Relaxed point defects in Co13Pt3 (P-6m2)

Each is one defect in a periodic cell, named by the atoms that it adds and removes. Nearby atoms may have rearranged, and its site needn't be the most stable one. Unless it was free, the lattice is the bulk crystal's, which may come from another functional.

One interstitial C atom (CCo52Pt12, net moment 100.9 μB), relaxed in r2SCAN with the lattice free:
65
Lattice="5.1443 -0.003 8.2773 5.1443 0.003 -8.2773 -5.1443 8.8822 -0.0032" pbc="T T T"
Co 5.146 1.435 -6.258
Co 3.827 3.723 -6.269
Co 2.573 5.908 -6.252
Co 1.252 8.162 -6.249
Pt 5.146 2.97 -4.18
Co 3.931 0.705 -4.146
Co 6.361 0.705 -4.146
Co 2.571 3.051 -4.145
Co 1.373 5.144 -4.124
Co 3.787 5.153 -4.146
Pt 2.572 7.414 -4.141
Co 0.002 7.502 -4.124
Co 5.146 1.331 -2.085
Pt 2.554 1.467 -2.097
Pt 7.738 1.467 -2.097
Co 3.73 3.778 -2.081
Co 6.562 3.778 -2.081
Pt 0.002 5.926 -2.073
Pt 5.146 5.948 -2.094
Co 1.295 3.71 -2.033
Co 2.573 5.921 -2.032
Co -1.279 8.146 -2.016
Co 1.282 8.146 -2.016
Co 3.892 8.162 -2.038
C 5.146 2.961 -1.143
Co -1.229 2.23 -0.004
Co 1.232 2.23 -0.004
Co 3.845 2.201 0.024
Co 6.447 2.201 0.024
Co -2.537 4.449 0.018
Co 0.002 4.378 -0.002
Co 2.541 4.449 0.018
Co 5.146 4.458 0.032
Co -3.816 6.684 0.004
Co -1.33 6.674 0.001
Co 1.334 6.674 0.001
Co 3.82 6.684 0.004
Co -2.582 8.816 -0.002
Co 0.002 8.826 0.014
Co 2.586 8.816 -0.002
Co 5.146 1.438 2.013
Co 1.321 3.72 2.008
Co 3.818 3.726 2.014
Co 6.475 3.726 2.014
Co 2.575 5.904 2.025
Co -1.266 8.151 2.017
Co 1.27 8.151 2.017
Co 3.896 8.159 2.028
Pt 2.569 1.477 2.075
Pt 7.723 1.477 2.075
Pt 0.002 5.918 2.069
Pt 5.146 5.925 2.098
Co 3.939 0.7 4.13
Co 6.353 0.7 4.13
Co 2.577 3.048 4.132
Pt 5.146 2.969 4.12
Co 1.361 5.15 4.131
Pt 2.576 7.411 4.136
Co 0.002 7.488 4.126
Co 3.775 5.141 4.154
Co 5.146 1.456 6.233
Co 3.853 3.707 6.244
Co 2.575 5.918 6.245
Co 1.256 8.159 6.24
Co 0.002 8.861 8.261
